Relaxed structures from a DFT study of gaseous CHBr3; name: tribromomethane

They can include metastable forms and fragments. An ion may have rearranged or come apart. Learned potentials proposed many of the starting structures.

The neutral form of CHBr3 (3 Br, 1 C and 1 H atoms, singlet), relaxed in ωB97X-D3(BJ):
5
pbc="F F F"
C 0.032 -0.125 0.009
H 0.302 -1.171 0.08
Br 0.154 0.376 -1.835
Br 1.27 0.865 1.083
Br -1.758 0.055 0.663

The cation of CHBr3 (3 Br, 1 C and 1 H atoms, charge +1, doublet), relaxed in ωB97X-D3(BJ):
5
pbc="F F F"
C 0.146 -0.168 0.09
H 0.321 -1.238 0.11
Br -0.115 0.409 -1.739
Br 1.37 0.813 1.091
Br -1.722 0.185 0.448

The anion of CHBr3 (3 Br, 1 C and 1 H atoms, charge -1, doublet), relaxed in ωB97X-D3(BJ):
5
pbc="F F F"
C 0.214 -0.058 -0.073
H 0.244 -1.125 0.09
Br 0.361 0.351 -1.925
Br 1.499 0.83 1.013
Br -2.318 0.002 0.897
